Relaxed point defects in NaScTe2 (R-3m)

Each is one defect in a periodic cell, named by the atoms that it adds and removes. Nearby atoms may have rearranged, and its site needn't be the most stable one. Unless it was free, the lattice is the bulk crystal's, which may come from another functional.

One Te vacancy (Na12Sc12Te23, charge +2), relaxed in r2SCAN:
47
Lattice="-8.4684 2.4446 -7.4634 -2.1171 -8.5561 -7.4634 -10.5855 1.2223 7.4634" pbc="T T T"
Na -10.583 -6.108 -14.909
Sc -10.583 -3.361 -11.382
Te -6.412 -6.154 -9.535
Te -12.658 -2.486 -9.547
Te -8.534 -2.474 -9.534
Na -16.944 -4.859 -7.473
Na -4.253 -4.917 -7.469
Na -10.559 -1.208 -7.45
Na -6.38 -1.226 -7.475
Na -12.838 -4.805 -7.366
Na -8.337 -4.811 -7.352
Te -12.839 -0.08 -5.486
Te -8.47 -7.341 -5.407
Te -10.593 -3.664 -5.403
Te -6.304 -3.638 -5.361
Te -4.173 -7.364 -5.286
Te -19.121 -3.704 -5.261
Te -14.866 -3.669 -5.347
Te -8.464 0.07 -5.295
Sc -10.856 1.065 -3.945
Sc -6.093 1.076 -3.919
Sc -6.362 -6.104 -3.751
Sc -8.466 -2.455 -3.755
Sc -14.763 -6.105 -3.699
Sc -10.566 -6.101 -3.749
Sc -16.952 -2.452 -3.676
Sc -12.734 -2.487 -3.713
Sc -4.219 -2.434 -3.679
Sc -14.874 1.216 -3.716
Te -12.682 -4.885 -2.056
Te -8.468 -4.888 -2.089
Te -14.83 -1.23 -2.064
Te -10.559 -1.162 -2.121
Te -6.365 -1.156 -2.087
Te -2.098 -1.209 -2.056
Te -12.643 2.436 -2.123
Te -16.924 2.458 -2.057
Na -6.418 -3.699 -0.075
Na -12.647 0.035 -0.124
Na -10.564 -3.687 -0.011
Na -4.208 0.012 0.012
Na -8.464 -0.161 0.099
Te -12.69 -2.307 1.987
Te -14.697 1.17 1.988
Te -8.499 -2.482 2.113
Te -10.564 1.237 2.066
Sc -10.556 -1.173 3.761

One interstitial Te atom (Na12Sc12Te25, charge -2), loosely relaxed in r2SCAN:
49
Lattice="-8.4684 2.4446 -7.4634 -2.1171 -8.5561 -7.4634 -10.5855 1.2223 7.4634" pbc="T T T"
Na -10.574 -6.105 -14.887
Sc -10.599 -3.805 -10.855
Te -6.311 -6.118 -9.457
Te -12.703 -2.375 -9.469
Te -8.448 -2.41 -9.459
Te -10.746 -6.209 -9.271
Na -16.974 -4.881 -7.44
Na -8.441 -4.873 -7.443
Na -12.8 -4.788 -7.403
Na -14.762 -1.186 -7.363
Na -10.568 -1.198 -7.414
Te -14.872 -3.693 -5.392
Te -6.305 -3.638 -5.432
Te -4.219 -7.393 -5.293
Te -8.385 -7.283 -5.343
Te -10.499 -3.616 -5.341
Te -12.717 -0.008 -5.326
Te -8.51 0.045 -5.297
Te -19.132 -3.719 -5.231
Sc -14.81 -6.29 -3.971
Sc -4.074 -2.354 -3.937
Sc -12.696 -2.528 -3.758
Sc -14.89 1.272 -3.76
Sc -6.282 -6.037 -3.745
Sc -17.059 -2.521 -3.703
Sc -8.368 -2.418 -3.744
Sc -10.585 1.224 -3.699
Sc -10.429 -6.018 -3.472
Sc -6.477 1.281 -3.397
Te -14.922 -1.282 -2.187
Te -10.505 -1.334 -2.125
Te -12.76 2.575 -2.122
Te -12.729 -4.891 -2.047
Te -8.312 -4.795 -1.972
Te -6.29 -1.258 -2.006
Te -2.104 -1.213 -2.021
Te -16.952 2.423 -2.049
Na -12.72 -0.004 -0.991
Na -14.81 -3.656 -0.011
Na -10.597 -3.699 0.023
Na -16.923 0.006 -0.008
Na -8.43 -0.137 0.06
Na -4.205 0.002 0.053
Te -12.712 -0.019 1.738
Te -8.517 -2.478 2.073
Te -12.711 -3.061 2.201
Te -15.347 1.52 2.205
Te -10.06 1.528 2.178
Sc -10.736 -1.129 3.494

One interstitial Sc atom (Na12Sc13Te24, charge +3), loosely relaxed in r2SCAN:
49
Lattice="-8.4684 2.4446 -7.4634 -2.1171 -8.5561 -7.4634 -10.5855 1.2223 7.4634" pbc="T T T"
Sc -10.627 -3.786 -11.163
Te -6.4 -6.177 -9.608
Te -8.552 -2.458 -9.607
Te -10.647 -6.144 -9.497
Te -12.704 -2.481 -9.539
Na -4.256 -5.495 -7.633
Na -6.889 -0.944 -7.632
Na -8.497 -4.9 -7.543
Na -16.927 -4.802 -7.478
Na -21.143 -4.877 -7.444
Na -12.709 -4.837 -7.407
Na -14.831 -1.234 -7.437
Na -10.651 -1.213 -7.445
Te -4.251 -7.4 -5.351
Te -8.432 -7.303 -5.417
Te -19.086 -3.685 -5.391
Te -10.545 -3.65 -5.415
Te -6.326 -3.646 -5.414
Te -14.831 -3.656 -5.34
Te -12.755 -0.03 -5.336
Te -8.539 0.02 -5.348
Sc -10.495 -6.062 -3.751
Sc -12.643 -2.488 -3.764
Sc -14.824 1.297 -3.761
Sc -6.345 -6.184 -3.71
Sc -14.715 -6.055 -3.696
Sc -17.018 -2.492 -3.735
Sc -8.529 -2.403 -3.709
Sc -10.65 1.187 -3.705
Sc -6.477 1.248 -3.697
Sc -4.216 -2.428 -3.428
Te -12.617 -4.884 -2.086
Te -8.403 -4.851 -2.115
Te -10.577 -1.263 -2.067
Te -6.385 -1.203 -2.07
Te -16.888 2.511 -2.085
Te -12.73 2.474 -2.061
Te -14.834 -1.23 -2.008
Te -2.06 -1.191 -2.049
Na -12.163 0.304 -0.096
Na -10.505 -3.699 -0.014
Na -4.255 -0.063 0.018
Na -8.422 -0.03 0.055
Sc -14.805 -1.216 0.783
Te -8.464 -2.459 2.127
Te -12.709 -2.437 2.053
Te -14.817 1.213 2.055
Te -10.511 1.263 2.135
Sc -10.487 -1.162 3.769

One interstitial Sc atom (Na12Sc13Te24, charge +2, atomic moments summing to 0.7 μB), loosely relaxed in r2SCAN:
49
Lattice="-8.4684 2.4446 -7.4634 -2.1171 -8.5561 -7.4634 -10.5855 1.2223 7.4634" pbc="T T T"
Sc -10.641 -3.753 -11.166
Te -6.4 -6.167 -9.598
Te -8.54 -2.463 -9.594
Te -10.641 -6.142 -9.505
Te -12.71 -2.482 -9.515
Na -4.255 -5.475 -7.632
Na -6.87 -0.951 -7.631
Na -8.506 -4.907 -7.536
Na -16.934 -4.801 -7.469
Na -10.667 -1.207 -7.465
Na -21.143 -4.878 -7.444
Na -12.701 -4.824 -7.411
Na -14.815 -1.223 -7.441
Te -4.255 -7.398 -5.359
Te -8.426 -7.313 -5.403
Te -19.085 -3.685 -5.372
Te -6.387 -3.681 -5.431
Te -10.55 -3.637 -5.397
Te -8.54 0.013 -5.359
Te -14.827 -3.652 -5.334
Te -12.742 -0.022 -5.335
Sc -10.497 -6.062 -3.755
Sc -12.658 -2.478 -3.751
Sc -14.825 1.281 -3.752
Sc -6.326 -6.152 -3.703
Sc -14.738 -6.085 -3.702
Sc -17.005 -2.486 -3.724
Sc -8.49 -2.4 -3.7
Sc -10.639 1.194 -3.703
Sc -6.455 1.216 -3.703
Sc -4.22 -2.435 -3.566
Te -12.626 -4.887 -2.092
Te -8.414 -4.858 -2.104
Te -10.571 -1.261 -2.072
Te -16.894 2.506 -2.091
Te -12.726 2.479 -2.068
Te -14.829 -1.225 -1.986
Te -6.387 -1.208 -2.044
Te -2.058 -1.188 -2.043
Na -12.183 0.294 -0.11
Na -10.508 -3.706 -0.007
Na -4.259 -0.079 0.001
Na -8.416 -0.03 0.052
Sc -14.804 -1.216 0.852
Te -12.655 -2.481 2.047
Te -14.824 1.279 2.045
Te -8.462 -2.46 2.133
Te -10.515 1.261 2.121
Sc -10.523 -1.168 3.765

Te in place of one Na atom (Na11Sc12Te25, charge +1), relaxed in r2SCAN:
48
Lattice="-8.4684 2.4446 -7.4634 -2.1171 -8.5561 -7.4634 -10.5855 1.2223 7.4634" pbc="T T T"
Sc -10.393 -3.605 -11.115
Te -12.734 -2.475 -9.637
Te -10.541 -6.088 -9.527
Te -6.236 -6.073 -9.484
Te -8.395 -2.349 -9.488
Na -12.689 -4.885 -7.51
Na -8.476 -4.882 -7.49
Na -10.69 -1.299 -7.475
Na -16.996 -4.935 -7.44
Te -9.581 1.806 -7.116
Te -14.813 -3.606 -5.45
Te -8.478 -7.343 -5.413
Te -10.598 -3.663 -5.412
Te -6.428 -3.708 -5.414
Te -19.003 -3.641 -5.338
Te -12.701 0.003 -5.347
Te -4.146 -7.173 -5.249
Te -8.281 0 -5.247
Sc -10.644 -6.136 -3.756
Sc -14.748 -5.992 -3.832
Sc -4.335 -2.51 -3.826
Sc -6.518 -6.116 -3.683
Sc -8.552 -2.575 -3.68
Sc -12.716 -2.456 -3.723
Sc -16.885 -2.406 -3.718
Sc -14.841 1.226 -3.725
Sc -10.609 1.209 -3.706
Sc -6.199 1.356 -3.642
Te -2.108 -1.204 -2.367
Te -6.39 -1.238 -2.167
Te -12.69 -4.89 -2.107
Te -14.795 -1.202 -2.061
Te -10.592 -1.228 -2.073
Te -12.715 2.448 -2.076
Te -16.936 2.462 -2.108
Te -8.531 -4.923 -2.027
Na -10.652 -3.706 0.029
Na -14.734 -3.609 0.004
Na -6.323 -3.643 -0.049
Na -12.697 0.007 0.007
Na -8.466 0.003 -0.046
Na -4.353 -0.044 -0.015
Na -16.852 0.05 0
Te -8.419 -2.458 2.017
Te -10.556 1.249 1.994
Te -12.662 -2.417 2.097
Te -14.78 1.24 2.106
Sc -10.455 -1.206 3.63

Te in place of one Na atom (Na11Sc12Te25, charge +3), loosely relaxed in r2SCAN:
48
Lattice="-8.4684 2.4446 -7.4634 -2.1171 -8.5561 -7.4634 -10.5855 1.2223 7.4634" pbc="T T T"
Sc -10.575 -3.651 -11.204
Te -10.57 -6.105 -9.569
Te -6.372 -6.079 -9.583
Te -12.737 -2.479 -9.595
Te -8.447 -2.482 -9.586
Te -2.125 -8.553 -7.464
Na -12.691 -4.915 -7.466
Na -8.51 -4.911 -7.489
Na -4.282 -4.811 -7.462
Na -10.601 -1.344 -7.515
Na -6.308 -1.303 -7.468
Na -16.829 -4.933 -7.416
Te -4.16 -7.359 -5.525
Te -19.115 -3.698 -5.526
Te -8.446 0.074 -5.517
Te -6.434 -3.718 -5.401
Te -12.648 0.022 -5.448
Te -8.503 -7.348 -5.34
Te -14.775 -3.658 -5.325
Te -10.619 -3.693 -5.346
Sc -4.372 -2.525 -3.803
Sc -12.661 -2.321 -3.793
Sc -14.685 1.19 -3.806
Sc -14.845 -6.124 -3.725
Sc -10.64 -6.142 -3.727
Sc -6.49 -6.077 -3.657
Sc -8.511 -2.558 -3.681
Sc -16.797 -2.366 -3.661
Sc -6.33 1.224 -3.742
Sc -10.532 1.251 -3.742
Te -14.736 -1.174 -2.064
Te -10.557 -1.196 -2.12
Te -6.395 -1.237 -2.136
Te -12.668 2.458 -2.127
Te -8.527 -4.91 -2.021
Te -12.73 -4.974 -1.943
Te -2.057 -1.198 -1.942
Te -17.008 2.467 -1.944
Na -4.339 0.043 -0.052
Na -6.354 -3.67 -0.001
Na -10.57 -3.548 0.047
Na -12.662 0.022 0.023
Na -8.479 0.021 -0.002
Te -12.725 -2.411 2.119
Te -8.434 -2.414 2.13
Te -14.803 1.184 2.113
Te -10.6 1.211 2.101
Sc -10.599 -1.241 3.737

Te in place of one Na atom (Na11Sc12Te25, charge -1), loosely relaxed in r2SCAN:
48
Lattice="-8.4684 2.4446 -7.4634 -2.1171 -8.5561 -7.4634 -10.5855 1.2223 7.4634" pbc="T T T"
Te -12.741 -5.014 -12.387
Sc -10.51 -3.711 -11.106
Te -6.294 -6.15 -9.576
Te -12.671 -2.443 -9.456
Te -8.402 -2.449 -9.505
Te -10.521 -6.18 -9.421
Na -17.028 -4.939 -7.462
Na -12.69 -4.914 -7.463
Na -8.415 -4.909 -7.479
Na -4.424 -4.575 -7.462
Na -14.812 -1.243 -7.464
Na -10.506 -1.16 -7.473
Na -6.416 -1.121 -7.462
Te -8.323 -7.38 -5.47
Te -14.845 -3.695 -5.463
Te -10.528 -3.661 -5.443
Te -12.646 0.041 -5.42
Te -18.985 -3.728 -5.257
Te -6.379 -3.704 -5.33
Te -8.48 -0.004 -5.305
Sc -10.464 -6.247 -3.927
Sc -12.714 -2.381 -3.888
Sc -14.825 -6.195 -3.825
Sc -14.831 1.21 -3.769
Sc -16.908 -2.494 -3.728
Sc -4.208 -2.497 -3.726
Sc -8.458 -2.445 -3.693
Sc -6.335 1.189 -3.686
Sc -6.399 -6.074 -3.576
Sc -10.537 1.057 -3.542
Te -12.579 -4.92 -2.551
Te -2.08 -1.305 -2.222
Te -16.939 2.444 -2.163
Te -8.533 -4.925 -2.051
Te -14.776 -1.219 -2.128
Te -10.623 -1.368 -1.995
Te -6.302 -1.264 -2.036
Te -12.738 2.399 -2.025
Te -13.54 -5.867 -0.014
Na -10.811 -3.919 0.03
Na -12.717 -0.056 0.017
Na -8.414 -0.102 -0.002
Na -3.884 0.069 -0.033
Te -10.56 1.13 1.947
Te -8.459 -2.513 2.034
Te -14.851 1.16 2.041
Te -12.709 -2.519 2.115
Sc -10.567 -1.259 3.672

Te in place of one Na atom (Na11Sc12Te25, charge +2, atomic moments summing to 0.7 μB), loosely relaxed in r2SCAN:
48
Lattice="-8.4684 2.4446 -7.4634 -2.1171 -8.5561 -7.4634 -10.5855 1.2223 7.4634" pbc="T T T"
Sc -10.52 -3.645 -11.159
Te -12.736 -2.478 -9.603
Te -10.571 -6.103 -9.526
Te -6.329 -6.107 -9.518
Te -8.449 -2.43 -9.523
Na -12.709 -4.887 -7.465
Na -8.503 -4.907 -7.476
Na -4.271 -4.834 -7.461
Na -10.597 -1.266 -7.512
Na -16.898 -4.898 -7.422
Te -4.108 -7.361 -5.484
Te -8.422 0.118 -5.477
Te -10.623 -3.677 -5.351
Te -6.429 -3.714 -5.419
Te -12.656 0.016 -5.414
Te -8.491 -7.36 -5.344
Te -14.78 -3.659 -5.319
Te -18.958 -3.609 -5.319
Sc -14.877 -6.165 -3.77
Sc -4.317 -2.494 -3.813
Sc -12.681 -2.347 -3.765
Sc -14.714 1.183 -3.779
Sc -10.641 -6.144 -3.746
Sc -6.464 -6.07 -3.683
Sc -8.492 -2.534 -3.707
Sc -16.854 -2.399 -3.653
Sc -10.529 1.25 -3.72
Sc -6.298 1.268 -3.697
Te -8.518 -4.904 -2.052
Te -2.213 -1.285 -2.148
Te -10.551 -1.214 -2.114
Te -6.391 -1.235 -2.144
Te -12.678 2.47 -2.125
Te -12.752 -5.015 -1.985
Te -14.743 -1.178 -2.047
Te -17.059 2.466 -1.988
Te -12.705 -7.33 -0.004
Na -6.353 -3.669 -0.001
Na -10.577 -3.627 0.046
Na -16.904 -0.055 -0.005
Na -12.669 0.017 0.01
Na -8.464 -0.006 0
Na -4.273 0.005 -0.046
Te -12.723 -2.463 2.055
Te -8.437 -2.415 2.137
Te -14.844 1.213 2.05
Te -10.6 1.211 2.061
Sc -10.65 -1.248 3.691

Te in place of one Sc atom (Na12Sc11Te25, charge +1), relaxed in r2SCAN:
48
Lattice="-8.4684 2.4446 -7.4634 -2.1171 -8.5561 -7.4634 -10.5855 1.2223 7.4634" pbc="T T T"
Sc -10.581 -3.679 -11.212
Te -6.356 -6.103 -9.55
Te -8.463 -2.464 -9.556
Te -10.57 -6.106 -9.541
Te -12.676 -2.441 -9.537
Na -16.923 -4.887 -7.473
Na -12.713 -4.891 -7.483
Na -8.474 -4.898 -7.458
Na -10.552 -1.159 -7.543
Na -4.303 -4.874 -7.412
Na -6.379 -1.29 -7.417
Na -14.758 -1.199 -7.438
Te -8.433 -7.379 -5.367
Te -4.23 -7.343 -5.405
Te -19.066 -3.678 -5.416
Te -14.826 -3.654 -5.412
Te -6.37 -3.678 -5.365
Te -10.603 -3.618 -5.369
Te -12.664 0.018 -5.424
Te -8.469 0.01 -5.398
Sc -14.886 -6.096 -3.769
Sc -16.958 -2.461 -3.785
Te -10.586 -6.114 -3.74
Sc -6.284 -6.126 -3.718
Sc -12.742 -2.376 -3.741
Sc -8.448 -2.378 -3.718
Sc -4.233 -2.448 -3.745
Sc -14.78 1.15 -3.746
Sc -10.561 1.236 -3.707
Sc -6.352 1.228 -3.742
Te -8.429 -4.866 -2.082
Te -12.739 -4.846 -2.113
Te -14.856 -1.243 -2.069
Te -10.594 -1.205 -2.071
Te -6.333 -1.211 -2.071
Te -2.097 -1.215 -2.126
Te -16.915 2.39 -2.114
Te -12.694 2.427 -2.077
Na -12.765 -0.036 -0.058
Na -4.164 -0.015 -0.077
Na -10.579 -3.658 -0.01
Na -8.473 -0.01 -0.018
Te -12.715 -2.461 2.047
Te -8.454 -2.464 2.045
Te -14.84 1.213 2.046
Te -10.619 1.2 2.061
Sc -10.598 -1.295 3.696
Na -10.577 1.219 7.435

Te in place of one Sc atom (Na12Sc11Te25, charge -1), relaxed in r2SCAN:
48
Lattice="-8.4684 2.4446 -7.4634 -2.1171 -8.5561 -7.4634 -10.5855 1.2223 7.4634" pbc="T T T"
Sc -10.575 -3.689 -11.202
Te -6.34 -6.104 -9.592
Te -8.454 -2.449 -9.595
Te -10.574 -6.106 -9.492
Te -12.569 -2.433 -9.501
Na -16.95 -4.835 -7.567
Na -4.314 -4.931 -7.45
Na -6.424 -1.276 -7.451
Na -10.509 -1.167 -7.486
Na -12.689 -4.955 -7.374
Na -8.465 -4.893 -7.447
Na -14.569 -1.078 -7.327
Te -19.06 -3.677 -5.439
Te -14.813 -3.657 -5.423
Te -12.626 0.042 -5.355
Te -8.386 -7.324 -5.312
Te -4.24 -7.345 -5.341
Te -6.362 -3.676 -5.341
Te -10.534 -3.594 -5.314
Te -8.478 0.003 -5.337
Sc -14.858 -6.184 -3.901
Sc -16.965 -2.466 -3.809
Te -10.578 -6.103 -3.743
Sc -12.719 -2.419 -3.732
Sc -4.235 -2.447 -3.734
Sc -14.805 1.197 -3.736
Sc -10.551 1.244 -3.661
Sc -6.359 1.24 -3.73
Sc -6.312 -6.044 -3.567
Sc -8.389 -2.439 -3.572
Te -12.777 -4.901 -2.167
Te -16.988 2.383 -2.169
Te -14.892 -1.265 -2.11
Te -2.107 -1.219 -2.128
Te -10.599 -1.218 -2.048
Te -6.271 -1.118 -2.037
Te -12.707 2.428 -2.045
Te -8.02 -4.629 -1.759
Na -10.537 -3.707 -0.092
Na -12.939 -0.147 -0.131
Na -4.153 0.037 -0.022
Na -8.511 0.035 0.087
Te -11.021 0.958 1.771
Te -12.785 -2.554 2.03
Te -8.451 -2.451 2.04
Te -14.95 1.204 2.031
Sc -10.665 -1.235 3.567
Na -10.581 1.222 7.435

Te in place of one Sc atom (Na12Sc11Te25, charge -3), loosely relaxed in r2SCAN:
48
Lattice="-8.4684 2.4446 -7.4634 -2.1171 -8.5561 -7.4634 -10.5855 1.2223 7.4634" pbc="T T T"
Sc -10.673 -3.649 -11.189
Te -6.376 -6.152 -9.557
Te -12.778 -2.456 -9.597
Te -8.525 -2.431 -9.578
Te -10.614 -6.09 -9.513
Na -8.353 -4.766 -7.67
Na -10.618 -1.136 -7.607
Na -17.008 -4.831 -7.501
Na -4.222 -5.01 -7.406
Na -12.668 -4.884 -7.367
Na -14.694 -1.126 -7.378
Na -6.458 -1.134 -7.433
Te -19.097 -3.667 -5.378
Te -6.374 -3.584 -5.411
Te -10.76 -3.171 -5.374
Te -4.29 -7.344 -5.324
Te -14.84 -3.646 -5.325
Te -12.651 -0.113 -5.268
Te -8.518 0.055 -5.322
Te -9.507 -5.86 -5.194
Sc -6.837 -6.105 -3.883
Sc -14.732 -6.108 -3.758
Sc -17.002 -2.496 -3.712
Sc -4.272 -2.468 -3.749
Sc -10.626 1.239 -3.651
Sc -6.396 1.215 -3.73
Sc -8.533 -2.507 -3.643
Sc -12.775 -2.505 -3.489
Sc -14.896 1.064 -3.465
Te -2.079 -1.252 -2.142
Te -6.343 -1.179 -2.097
Te -16.961 2.391 -2.056
Te -12.752 -4.929 -2.02
Te -12.763 2.488 -2.017
Te -14.927 -1.339 -1.91
Te -10.6 -1.17 -1.938
Te -8.311 -4.685 -1.8
Na -3.942 -0.056 -0.219
Na -12.688 -7.323 -0.019
Na -10.638 -3.7 -0.025
Na -12.817 0.01 0.022
Na -8.475 0.089 0.115
Te -5.903 0.332 1.882
Te -10.787 1.122 1.977
Te -12.733 -2.474 2.074
Te -8.474 -2.537 2.136
Te -14.877 1.255 2.093
Sc -10.515 -1.156 3.677

Te in place of one Sc atom (Na12Sc11Te25, charge -2, atomic moments summing to 0.6 μB), relaxed in r2SCAN:
48
Lattice="-8.4684 2.4446 -7.4634 -2.1171 -8.5561 -7.4634 -10.5855 1.2223 7.4634" pbc="T T T"
Sc -10.647 -3.668 -11.178
Te -12.774 -2.462 -9.601
Te -8.525 -2.45 -9.555
Te -6.383 -6.151 -9.532
Te -10.606 -6.104 -9.469
Na -10.595 -1.085 -7.637
Na -17.007 -4.888 -7.499
Na -8.429 -4.82 -7.52
Na -4.196 -5.022 -7.443
Na -12.731 -4.903 -7.388
Na -14.691 -1.145 -7.378
Na -6.448 -1.128 -7.449
Te -6.339 -3.606 -5.453
Te -19.093 -3.68 -5.372
Te -10.821 -3.133 -5.435
Te -4.246 -7.364 -5.337
Te -14.871 -3.641 -5.345
Te -12.672 -0.054 -5.322
Te -8.504 0.059 -5.333
Te -9.578 -5.732 -4.755
Sc -6.607 -6.091 -3.861
Sc -14.734 -6.102 -3.769
Sc -8.521 -2.487 -3.759
Sc -4.25 -2.453 -3.763
Sc -17.017 -2.503 -3.7
Sc -6.384 1.208 -3.706
Sc -10.615 1.229 -3.643
Sc -12.821 -2.476 -3.52
Sc -14.903 1.064 -3.496
Te -12.739 -4.911 -2.072
Te -6.363 -1.222 -2.102
Te -2.09 -1.234 -2.148
Te -16.963 2.383 -2.072
Te -10.6 -1.212 -2
Te -12.745 2.469 -2.034
Te -8.319 -4.733 -1.9
Te -14.929 -1.321 -1.915
Na -4.005 -0.074 -0.191
Na -12.666 -7.315 -0.059
Na -10.657 -3.708 -0.022
Na -12.78 -0.01 0.023
Na -8.51 0.001 0.085
Te -5.973 0.509 1.938
Te -10.737 1.136 1.969
Te -12.726 -2.488 2.083
Te -8.473 -2.54 2.12
Te -14.871 1.25 2.096
Sc -10.524 -1.167 3.68

Na in place of one Te atom (Na13Sc12Te23, charge +1), loosely relaxed in r2SCAN:
48
Lattice="-8.4684 2.4446 -7.4634 -2.1171 -8.5561 -7.4634 -10.5855 1.2223 7.4634" pbc="T T T"
Sc -10.574 -3.546 -11.365
Te -6.431 -6.135 -9.519
Te -12.667 -2.502 -9.55
Te -8.532 -2.498 -9.523
Na -10.643 -6.108 -9.126
Na -16.931 -4.871 -7.484
Na -10.587 -1.23 -7.462
Na -12.955 -4.728 -7.301
Na -8.236 -4.749 -7.292
Te -12.781 -0.046 -5.453
Te -8.478 -7.329 -5.413
Te -4.221 -7.327 -5.405
Te -19.06 -3.669 -5.387
Te -10.59 -3.684 -5.414
Te -8.461 0.007 -5.409
Te -14.887 -3.651 -5.308
Te -6.29 -3.628 -5.334
Sc -10.685 1.161 -3.928
Sc -6.254 1.174 -3.888
Sc -14.816 -6.102 -3.697
Sc -10.574 -6.108 -3.742
Sc -6.338 -6.11 -3.746
Sc -16.972 -2.462 -3.66
Sc -12.702 -2.443 -3.718
Sc -8.462 -2.438 -3.748
Sc -4.202 -2.42 -3.701
Sc -14.816 1.224 -3.719
Te -12.692 -4.881 -2.078
Te -8.464 -4.888 -2.096
Te -14.813 -1.217 -2.071
Te -10.539 -1.15 -2.111
Te -6.385 -1.171 -2.08
Te -2.099 -1.211 -2.062
Te -16.922 2.448 -2.075
Te -12.609 2.448 -2.111
Na -6.395 -3.693 -0.056
Na -12.645 0.032 -0.071
Na -12.69 -7.329 -0.001
Na -14.824 -3.682 -0.017
Na -10.565 -3.664 -0.015
Na -16.953 -0.001 -0.024
Na -4.237 0.004 -0.004
Na -8.446 -0.276 0.144
Te -12.704 -2.371 2.035
Te -14.767 1.191 2.038
Te -10.563 1.241 2.066
Te -8.483 -2.498 2.151
Sc -10.574 -1.217 3.76

Na in place of one Te atom (Na13Sc12Te23, charge +3), loosely relaxed in r2SCAN:
48
Lattice="-8.4684 2.4446 -7.4634 -2.1171 -8.5561 -7.4634 -10.5855 1.2223 7.4634" pbc="T T T"
Na -10.564 -6.098 -14.892
Sc -10.569 -3.192 -11.461
Na -10.69 -6.106 -10.112
Te -12.632 -2.498 -9.559
Te -6.435 -6.181 -9.496
Te -8.573 -2.476 -9.499
Na -16.934 -4.859 -7.481
Na -4.232 -4.92 -7.476
Na -6.377 -1.208 -7.473
Na -10.582 -1.206 -7.432
Na -8.27 -4.779 -7.269
Na -12.939 -4.724 -7.268
Te -12.96 -0.154 -5.556
Te -8.464 -7.349 -5.405
Te -10.595 -3.664 -5.403
Te -14.925 -3.676 -5.284
Te -6.264 -3.62 -5.35
Te -4.122 -7.385 -5.219
Te -8.456 0.115 -5.227
Te -19.158 -3.727 -5.143
Sc -11.004 0.97 -4.068
Sc -5.951 0.999 -3.982
Sc -10.561 -6.103 -3.751
Sc -6.366 -6.091 -3.758
Sc -8.456 -2.474 -3.764
Sc -14.737 -6.114 -3.669
Sc -12.757 -2.512 -3.697
Sc -4.188 -2.416 -3.665
Sc -14.9 1.206 -3.7
Sc -16.96 -2.454 -3.585
Te -12.591 2.43 -2.15
Te -8.465 -4.892 -2.093
Te -10.538 -1.129 -2.15
Te -6.364 -1.147 -2.092
Te -12.665 -4.885 -2.034
Te -14.817 -1.221 -2.027
Te -2.087 -1.207 -2.024
Te -16.91 2.467 -2.035
Na -12.59 0.062 -0.184
Na -6.463 -3.736 -0.113
Na -10.554 -3.679 -0.019
Na -4.217 -0.011 0.027
Na -8.448 -0.275 0.189
Te -12.656 -2.207 1.924
Te -14.602 1.149 1.934
Te -10.542 1.252 2.075
Te -8.526 -2.526 2.172
Sc -10.545 -1.143 3.786

Na in place of one Te atom (Na13Sc12Te23, charge +2, atomic moments summing to 0.4 μB), relaxed in r2SCAN:
48
Lattice="-8.4684 2.4446 -7.4634 -2.1171 -8.5561 -7.4634 -10.5855 1.2223 7.4634" pbc="T T T"
Na -10.568 -6.102 -14.896
Sc -10.573 -3.304 -11.411
Na -10.683 -6.113 -9.714
Te -6.41 -6.157 -9.501
Te -12.657 -2.493 -9.542
Te -8.542 -2.469 -9.505
Na -16.943 -4.859 -7.46
Na -4.236 -4.915 -7.455
Na -6.378 -1.214 -7.458
Na -10.575 -1.212 -7.438
Na -8.286 -4.78 -7.283
Na -12.913 -4.746 -7.286
Te -12.905 -0.117 -5.514
Te -8.469 -7.341 -5.399
Te -10.595 -3.668 -5.396
Te -4.158 -7.366 -5.278
Te -14.897 -3.67 -5.3
Te -6.28 -3.629 -5.347
Te -8.46 0.072 -5.291
Te -19.124 -3.705 -5.216
Sc -10.906 1.027 -4.017
Sc -6.053 1.057 -3.928
Sc -8.454 -2.463 -3.752
Sc -14.761 -6.105 -3.671
Sc -10.566 -6.103 -3.735
Sc -6.358 -6.094 -3.747
Sc -12.737 -2.488 -3.693
Sc -4.196 -2.416 -3.666
Sc -14.873 1.216 -3.697
Sc -16.957 -2.452 -3.616
Te -8.466 -4.89 -2.082
Te -10.544 -1.15 -2.13
Te -6.371 -1.168 -2.073
Te -12.61 2.439 -2.131
Te -12.672 -4.882 -2.036
Te -14.819 -1.219 -2.035
Te -2.089 -1.205 -2.028
Te -16.915 2.463 -2.039
Na -6.439 -3.719 -0.089
Na -12.613 0.056 -0.144
Na -10.562 -3.68 0.001
Na -4.22 0.004 0.021
Na -8.446 -0.245 0.169
Te -12.675 -2.255 1.974
Te -14.657 1.16 1.983
Te -10.55 1.249 2.082
Te -8.511 -2.505 2.159
Sc -10.551 -1.167 3.785

Na in place of one Sc atom (Na13Sc11Te24, charge -2), relaxed in r2SCAN:
48
Lattice="-8.4684 2.4446 -7.4634 -2.1171 -8.5561 -7.4634 -10.5855 1.2223 7.4634" pbc="T T T"
Sc -10.582 -3.673 -11.201
Te -6.375 -6.105 -9.556
Te -12.669 -2.455 -9.554
Te -8.473 -2.474 -9.562
Te -10.596 -6.12 -9.534
Na -16.96 -4.873 -7.522
Na -4.275 -4.873 -7.46
Na -6.353 -1.268 -7.464
Na -14.762 -1.19 -7.455
Na -10.576 -1.184 -7.471
Na -12.665 -4.915 -7.409
Na -8.504 -4.91 -7.42
Te -8.341 -7.391 -5.466
Te -10.571 -3.534 -5.465
Te -4.206 -7.343 -5.377
Te -19.039 -3.661 -5.401
Te -14.82 -3.673 -5.406
Te -6.35 -3.668 -5.39
Te -12.712 -0.007 -5.351
Te -8.462 0.027 -5.373
Sc -14.765 -6.106 -3.741
Na -10.585 -6.114 -3.732
Sc -6.402 -6.12 -3.727
Sc -12.666 -2.504 -3.737
Sc -8.499 -2.483 -3.732
Sc -16.926 -2.443 -3.732
Sc -4.232 -2.447 -3.735
Sc -10.593 1.219 -3.74
Sc -6.351 1.227 -3.734
Sc -14.852 1.279 -3.735
Te -14.806 -1.219 -2.123
Te -10.58 -1.22 -2.072
Te -6.337 -1.195 -2.092
Te -2.116 -1.226 -2.077
Te -12.698 2.448 -2.067
Te -12.827 -4.832 -2.003
Te -8.328 -4.806 -2.002
Te -16.946 2.308 -2.003
Na -10.593 -3.697 -0.06
Na -12.662 -7.313 -0.05
Na -12.759 -0.032 -0.014
Na -4.191 -0.017 -0.006
Na -8.461 0.025 0.053
Te -10.72 1.137 1.996
Te -12.712 -2.472 2.084
Te -8.473 -2.449 2.065
Te -14.848 1.228 2.085
Sc -10.55 -1.185 3.727
